Relaxed point defects in Hf7TiO16 (P1)

Each is one defect in a periodic cell, named by the atoms that it adds and removes. Nearby atoms may have rearranged, and its site needn't be the most stable one. Unless it was free, the lattice is the bulk crystal's, which may come from another functional.

One interstitial Ni atom (Hf28NiO64Ti4, charge +2, atomic moments summing to 1.9 μB), loosely relaxed in r2SCAN:
97
Lattice="-7.1286 7.116 0.0015 0.0539 -0.0735 -10.4868 -10.5281 -3.6109 -5.2453" pbc="T T T"
O -10.743 -2.062 -14.495
O -14.224 1.557 -14.502
O -16.086 3.193 -14.226
O -13.192 3.705 -13.771
O -12.213 -0.138 -13.736
O -9.322 -0.019 -13.664
Hf -8.818 -2.112 -13.225
Hf -12.564 1.876 -13.224
Hf -8.724 1.808 -12.897
Hf -5.264 -1.788 -12.788
Ni -10.671 0.028 -12.269
O -10.765 2.082 -12.256
O -7.23 -1.299 -12.233
O -10.499 -1.977 -12.016
O -14.047 1.604 -11.81
O -7.025 1.694 -11.782
O -10.566 5.261 -11.801
O -15.777 3.502 -11.593
O -8.779 3.521 -11.566
O -5.153 -0.027 -11.486
O -12.576 3.845 -11.206
O -12.172 -0.31 -11.122
O -9.219 0.367 -10.955
O -2.082 0.383 -11.024
Hf -10.536 -3.59 -10.563
Hf -7.052 -0.094 -10.496
Hf -10.618 3.502 -10.521
Hf -3.731 3.516 -10.531
Ti -3.626 -0.182 -10.155
Hf -14.267 3.359 -10.177
Hf -7.252 3.37 -10.156
Ti -10.737 -0.032 -9.772
O -7.661 -1.796 -9.621
O -11.273 1.799 -9.556
O -4.022 1.757 -9.569
O -7.77 5.326 -9.632
O -10.758 -1.952 -9.218
O -14.353 1.534 -9.173
O -7.291 1.522 -9.173
O -10.853 5.122 -9.245
O -16.14 3.326 -8.958
O -5.475 -0.231 -8.95
O -9.073 3.314 -8.905
O -12.541 -0.171 -8.675
O -2.49 -0.05 -8.471
O -5.878 3.547 -8.515
O -13.038 3.592 -8.472
O -9.495 0.031 -8.321
Hf -8.962 -1.964 -7.893
Hf -5.422 1.578 -7.898
Hf -9.007 5.162 -7.897
Hf -12.535 1.686 -7.779
Hf -5.338 -1.804 -7.594
Hf -1.92 1.626 -7.567
Hf -5.381 5.259 -7.574
Hf -8.821 1.766 -7.497
O -7.272 -1.222 -7.049
O -10.807 2.289 -6.959
O -7.306 5.834 -7.04
O -3.773 2.289 -6.949
O -10.586 -1.794 -6.565
O -6.996 1.747 -6.584
O -14.167 1.787 -6.569
O -10.638 5.285 -6.569
O -5.222 0.01 -6.31
O -15.831 3.602 -6.306
O -8.716 3.585 -6.253
O -12.397 -0.003 -6.087
O -1.995 0.4 -5.858
O -9.064 0.525 -5.778
O -12.735 3.987 -5.834
O -5.648 4.023 -5.79
Hf -7.101 -0.002 -5.296
Hf -10.594 3.553 -5.284
Hf -3.556 3.516 -5.199
Ti -14.312 3.47 -5.015
Hf -10.755 -0.114 -4.91
Hf -3.688 -0.147 -4.93
Ti -7.194 3.55 -4.898
O -7.772 -1.771 -4.499
O -11.277 1.903 -4.375
O -7.75 5.375 -4.415
O -4.174 1.815 -4.339
O -7.284 1.683 -3.99
O -10.9 5.139 -3.927
O -5.566 -0.177 -3.681
O -9.084 3.412 -3.683
O -2.445 0.064 -3.199
O -6.07 3.635 -3.219
Hf -5.492 1.674 -2.684
Hf -9.032 5.249 -2.656
Hf -5.431 5.362 -2.358
Hf -1.903 1.766 -2.256
O -3.855 2.356 -1.752
O -7.367 5.933 -1.775
O -5.667 4.088 -0.641
Hf -0.04 0.006 -0.024

One interstitial Ni atom (Hf28NiO64Ti4, charge +4), loosely relaxed in r2SCAN:
97
Lattice="-7.1286 7.116 0.0015 0.0539 -0.0735 -10.4868 -10.5281 -3.6109 -5.2453" pbc="T T T"
O -10.772 -2.062 -14.505
O -14.162 1.525 -14.482
O -16.064 3.177 -14.252
O -13.244 3.764 -13.824
O -9.389 -0.013 -13.556
O -12.036 -0.089 -13.539
Hf -8.781 -2.134 -13.24
Hf -12.594 1.994 -13.172
Hf -8.691 1.849 -12.923
Hf -5.255 -1.762 -12.812
O -7.213 -1.312 -12.225
Ni -10.68 -0.005 -12.236
O -10.732 1.885 -12.243
O -10.51 -1.858 -12.057
O -14.092 1.605 -11.819
O -7.04 1.666 -11.773
O -10.576 5.256 -11.79
O -15.814 3.529 -11.607
O -8.82 3.487 -11.567
O -5.142 -0.03 -11.493
O -12.538 3.679 -11.351
O -12.09 -0.231 -11.076
O -9.336 0.272 -10.96
O -2.073 0.355 -11.042
Hf -7.006 -0.104 -10.486
Hf -10.622 3.492 -10.487
Hf -3.792 3.513 -10.541
Ti -3.609 -0.216 -10.175
Hf -14.276 3.352 -10.203
Hf -7.27 3.365 -10.156
O -7.627 -1.804 -9.627
Ti -10.758 -0.036 -9.635
O -7.764 5.315 -9.632
O -11.248 1.816 -9.499
O -3.909 1.766 -9.514
O -10.868 5.093 -9.252
O -10.763 -1.959 -9.193
O -14.353 1.534 -9.185
O -7.287 1.508 -9.17
O -5.443 -0.214 -8.974
O -16.128 3.326 -8.98
O -9.062 3.305 -8.892
O -12.522 -0.149 -8.628
O -5.847 3.538 -8.556
O -2.496 -0.1 -8.5
O -13.029 3.604 -8.526
O -9.438 0.029 -8.309
Hf -8.946 -1.981 -7.886
Hf -5.412 1.584 -7.902
Hf -9.005 5.143 -7.892
Hf -12.548 1.739 -7.763
Hf -5.335 -1.794 -7.608
Hf -1.967 1.579 -7.632
Hf -5.406 5.252 -7.589
Hf -8.813 1.777 -7.471
O -7.257 -1.211 -7.056
O -3.746 2.323 -6.957
O -7.316 5.865 -7.047
O -10.804 2.263 -6.928
O -10.579 -1.773 -6.563
O -14.197 1.79 -6.565
O -6.982 1.788 -6.563
O -10.642 5.289 -6.571
O -5.205 0.032 -6.338
O -15.83 3.613 -6.324
O -8.721 3.596 -6.25
O -12.433 -0.027 -6.007
O -1.987 0.444 -5.895
O -12.747 3.965 -5.878
O -5.652 4.025 -5.799
O -9.063 0.545 -5.734
Hf -7.084 -0.009 -5.314
Hf -0.028 0.006 -5.295
Hf -10.611 3.557 -5.282
Hf -3.572 3.531 -5.222
Ti -14.317 3.435 -5.053
Hf -10.768 -0.094 -4.91
Hf -3.682 -0.134 -4.945
Ti -7.197 3.517 -4.927
O -7.82 -1.728 -4.506
O -4.175 1.835 -4.352
O -7.749 5.388 -4.425
O -11.313 1.935 -4.341
O -7.307 1.66 -3.984
O -10.912 5.149 -3.929
O -5.557 -0.165 -3.703
O -9.088 3.435 -3.687
O -2.449 0.078 -3.221
O -6.097 3.623 -3.239
Hf -5.49 1.683 -2.698
Hf -9.042 5.275 -2.664
Hf -5.454 5.354 -2.385
Hf -1.908 1.759 -2.224
O -7.373 5.941 -1.789
O -3.867 2.344 -1.745
O -5.707 4.08 -0.677
Hf -0.038 0.007 -0.032

One interstitial Ni atom (Hf28NiO64Ti4), loosely relaxed in r2SCAN:
97
Lattice="-7.1286 7.116 0.0015 0.0539 -0.0735 -10.4868 -10.5281 -3.6109 -5.2453" pbc="T T T"
O -10.716 -2.054 -14.501
O -14.271 1.565 -14.461
O -12.621 -0.299 -14.189
O -16.106 3.204 -14.185
O -9.278 -0.045 -13.731
O -13.099 3.555 -13.672
Hf -8.834 -2.1 -13.198
Hf -12.483 1.582 -13.155
Hf -5.272 -1.862 -12.78
Hf -8.848 1.787 -12.814
O -10.841 2.441 -12.266
O -7.235 -1.31 -12.226
Ni -10.444 -0.144 -12.22
O -10.535 -2.156 -12.019
O -14.069 1.664 -11.778
O -7.029 1.722 -11.786
O -10.559 5.321 -11.79
O -12.203 -0.083 -11.473
O -5.159 -0.01 -11.497
O -15.793 3.487 -11.542
O -8.746 3.577 -11.543
O -2.085 0.446 -11.028
O -12.616 4.041 -11.041
O -9.095 0.496 -10.946
Hf -7.03 -0.079 -10.502
Hf -10.626 3.564 -10.518
Ti -3.638 -0.129 -10.161
Hf -14.281 3.375 -10.15
Hf -7.215 3.38 -10.151
Ti -10.719 0.014 -9.924
O -7.703 -1.773 -9.619
O -4.19 1.726 -9.649
O -11.292 1.827 -9.605
O -7.77 5.343 -9.623
O -10.754 -1.924 -9.274
O -14.357 1.525 -9.154
O -7.281 1.533 -9.161
O -10.844 5.171 -9.206
O -5.508 -0.259 -8.918
O -12.559 -0.206 -8.867
O -16.149 3.325 -8.91
O -9.072 3.334 -8.892
O -2.468 0.005 -8.478
O -9.523 0.056 -8.368
O -13.067 3.58 -8.404
O -5.932 3.556 -8.45
Hf -8.961 -1.934 -7.908
Hf -5.44 1.575 -7.897
Hf -9.019 5.186 -7.894
Hf -12.519 1.629 -7.834
Hf -5.335 -1.819 -7.563
Hf -1.862 1.706 -7.607
Hf -5.379 5.271 -7.553
Hf -8.833 1.764 -7.51
O -7.277 -1.239 -7.021
O -10.823 2.306 -6.965
O -3.79 2.291 -6.971
O -7.32 5.794 -7.007
O -10.579 -1.835 -6.594
O -7.011 1.731 -6.572
O -14.105 1.755 -6.543
O -10.631 5.279 -6.542
O -12.297 0.022 -6.281
O -5.236 -0.002 -6.284
O -15.803 3.576 -6.259
O -8.736 3.556 -6.225
O -2.036 0.44 -5.846
O -9.064 0.477 -5.816
O -12.709 3.986 -5.767
O -5.638 4.009 -5.755
Hf -7.104 -0.01 -5.265
Hf -0.042 -0.005 -5.289
Hf -10.611 3.525 -5.249
Hf -3.553 3.522 -5.248
Hf -10.75 -0.14 -4.924
Hf -3.694 -0.142 -4.914
Ti -14.264 3.437 -4.909
Ti -7.201 3.513 -4.869
O -7.684 -1.817 -4.434
O -4.198 1.825 -4.351
O -7.778 5.347 -4.4
O -11.247 1.81 -4.343
O -7.278 1.682 -3.986
O -10.889 5.135 -3.912
O -9.096 3.384 -3.671
O -5.56 -0.185 -3.648
O -2.413 0.056 -3.207
O -6.087 3.651 -3.181
Hf -5.499 1.678 -2.658
Hf -9.029 5.216 -2.642
Hf -1.875 1.783 -2.329
Hf -5.396 5.355 -2.3
O -3.815 2.372 -1.777
O -7.359 5.926 -1.762
O -5.611 4.094 -0.582
Hf -0.025 -0.001 -0.032
Hf -3.64 3.581 -0.023

One interstitial Ni atom (Hf28NiO64Ti4, charge +1, atomic moments summing to 1 μB), loosely relaxed in r2SCAN:
97
Lattice="-7.1286 7.116 0.0015 0.0539 -0.0735 -10.4868 -10.5281 -3.6109 -5.2453" pbc="T T T"
O -10.755 -2.036 -14.467
O -14.305 1.606 -14.505
O -16.118 3.238 -14.19
O -12.634 -0.255 -14.138
O -9.332 -0.016 -13.685
O -13.099 3.591 -13.716
Hf -8.834 -2.082 -13.192
Hf -12.558 1.672 -13.242
Hf -8.713 1.794 -12.856
Hf -5.26 -1.845 -12.795
O -10.781 2.104 -12.258
O -7.224 -1.308 -12.227
Ni -10.581 0.063 -12.184
O -10.493 -1.948 -11.968
O -14.078 1.638 -11.814
O -6.977 1.711 -11.764
O -10.558 5.213 -11.846
O -15.799 3.513 -11.562
O -8.753 3.519 -11.554
O -5.131 -0.047 -11.496
O -12.232 -0.205 -11.32
O -12.585 3.93 -11.11
O -2.092 0.414 -11.025
O -9.08 0.435 -10.904
Hf -7.028 -0.092 -10.485
Hf -10.613 3.524 -10.524
Hf -3.601 3.513 -10.504
Hf -14.273 3.369 -10.162
Ti -3.644 -0.112 -10.134
Hf -7.212 3.375 -10.144
Ti -10.709 -0.013 -9.857
O -7.676 -1.791 -9.607
O -4.185 1.731 -9.64
O -11.269 1.795 -9.585
O -7.767 5.338 -9.626
O -10.757 -1.938 -9.229
O -14.354 1.53 -9.171
O -10.831 5.153 -9.245
O -7.28 1.528 -9.146
O -5.496 -0.257 -8.919
O -16.147 3.322 -8.923
O -9.073 3.327 -8.901
O -12.559 -0.2 -8.802
O -2.488 0.013 -8.456
O -5.926 3.561 -8.456
O -13.047 3.578 -8.438
O -9.518 0.039 -8.327
Hf -8.957 -1.953 -7.893
Hf -5.443 1.574 -7.887
Hf -9.022 5.19 -7.905
Hf -12.521 1.638 -7.819
Hf -5.341 -1.822 -7.576
Hf -1.876 1.716 -7.582
Hf -5.401 5.285 -7.572
Hf -8.825 1.769 -7.504
O -7.276 -1.236 -7.021
O -10.813 2.306 -6.974
O -3.796 2.287 -6.968
O -7.328 5.855 -7.029
O -10.577 -1.823 -6.562
O -14.123 1.761 -6.561
O -10.637 5.283 -6.564
O -7.005 1.755 -6.55
O -5.231 0.004 -6.295
O -15.816 3.586 -6.27
O -12.314 0.022 -6.248
O -8.729 3.58 -6.239
O -2.001 0.439 -5.856
O -9.061 0.5 -5.789
O -12.724 3.991 -5.795
O -5.656 4.033 -5.77
Hf -7.092 -0.006 -5.276
Hf -0.028 0.016 -5.3
Hf -10.609 3.532 -5.27
Hf -3.569 3.52 -5.228
Ti -14.298 3.47 -4.962
Hf -10.754 -0.13 -4.934
Hf -3.679 -0.145 -4.936
Ti -7.194 3.522 -4.89
O -7.714 -1.785 -4.44
O -11.28 1.831 -4.38
O -7.759 5.361 -4.415
O -4.185 1.816 -4.35
O -7.273 1.665 -3.963
O -10.881 5.137 -3.946
O -5.546 -0.19 -3.664
O -9.093 3.379 -3.674
O -2.424 0.055 -3.208
O -6.076 3.634 -3.194
Hf -5.463 1.662 -2.664
Hf -9.02 5.226 -2.665
Hf -1.872 1.775 -2.309
Hf -5.41 5.347 -2.316
O -3.813 2.364 -1.758
O -7.363 5.923 -1.755
O -5.618 4.094 -0.592
Hf -0.042 0.011 -0.017

One interstitial Ni atom (Hf28NiO64Ti4, charge +3, atomic moments summing to 1 μB), loosely relaxed in r2SCAN:
97
Lattice="-7.1286 7.116 0.0015 0.0539 -0.0735 -10.4868 -10.5281 -3.6109 -5.2453" pbc="T T T"
O -10.766 -2.057 -14.506
O -14.174 1.537 -14.49
O -16.075 3.175 -14.241
O -13.239 3.75 -13.794
O -12.08 -0.101 -13.59
O -9.396 -0.007 -13.583
Hf -8.804 -2.141 -13.222
Hf -12.562 1.972 -13.182
Hf -8.724 1.849 -12.898
Hf -5.265 -1.767 -12.795
Ni -10.696 -0.003 -12.28
O -7.233 -1.293 -12.231
O -10.744 2.085 -12.249
O -10.502 -2.001 -12.04
O -14.048 1.588 -11.812
O -7.041 1.683 -11.767
O -10.573 5.268 -11.797
O -15.771 3.494 -11.604
O -8.778 3.531 -11.569
O -5.154 -0.026 -11.489
O -12.574 3.776 -11.277
O -12.088 -0.271 -11.105
O -9.306 0.323 -10.987
O -2.078 0.369 -11.035
Hf -10.535 -3.596 -10.565
Hf -7.03 -0.1 -10.49
Hf -10.619 3.495 -10.525
Hf -3.783 3.518 -10.539
Ti -3.617 -0.208 -10.166
Hf -14.267 3.351 -10.183
Hf -7.263 3.367 -10.15
Ti -10.733 -0.027 -9.699
O -7.642 -1.799 -9.625
O -7.767 5.32 -9.633
O -11.263 1.809 -9.529
O -3.954 1.762 -9.54
O -10.868 5.106 -9.251
O -10.749 -1.953 -9.214
O -14.355 1.525 -9.18
O -7.293 1.511 -9.164
O -5.456 -0.218 -8.963
O -16.131 3.326 -8.974
O -9.069 3.306 -8.903
O -12.533 -0.166 -8.662
O -2.486 -0.086 -8.49
O -5.842 3.537 -8.546
O -13.037 3.593 -8.489
O -9.462 0.033 -8.312
Hf -8.956 -1.976 -7.889
Hf -5.407 1.581 -7.895
Hf -9.002 5.144 -7.894
Hf -12.545 1.706 -7.772
Hf -5.338 -1.799 -7.606
Hf -1.922 1.577 -7.598
Hf -5.379 5.246 -7.576
Hf -8.813 1.776 -7.477
O -7.266 -1.209 -7.055
O -3.738 2.297 -6.951
O -7.3 5.82 -7.043
O -10.81 2.266 -6.94
O -10.586 -1.777 -6.569
O -14.187 1.79 -6.569
O -6.983 1.778 -6.565
O -10.644 5.281 -6.574
O -5.213 0.02 -6.327
O -15.831 3.612 -6.317
O -8.724 3.587 -6.254
O -12.428 -0.02 -6.036
O -1.995 0.405 -5.875
O -12.748 3.983 -5.849
O -5.635 4.014 -5.792
O -9.064 0.539 -5.746
Hf -7.092 -0.009 -5.303
Hf -10.603 3.555 -5.283
Hf -3.547 3.518 -5.215
Ti -14.319 3.45 -5.035
Hf -10.766 -0.098 -4.914
Hf -3.689 -0.141 -4.937
Ti -7.193 3.531 -4.915
O -7.818 -1.737 -4.5
O -11.302 1.921 -4.358
O -7.747 5.377 -4.423
O -4.181 1.827 -4.348
O -7.311 1.661 -3.976
O -10.911 5.144 -3.927
O -5.565 -0.172 -3.694
O -9.086 3.428 -3.691
O -2.45 0.075 -3.212
O -6.093 3.626 -3.228
Hf -5.503 1.678 -2.694
Hf -9.034 5.265 -2.665
Hf -5.446 5.36 -2.379
Hf -1.911 1.762 -2.237
O -3.87 2.351 -1.751
O -7.37 5.953 -1.79
O -5.699 4.093 -0.666
Hf -0.041 0.008 -0.03
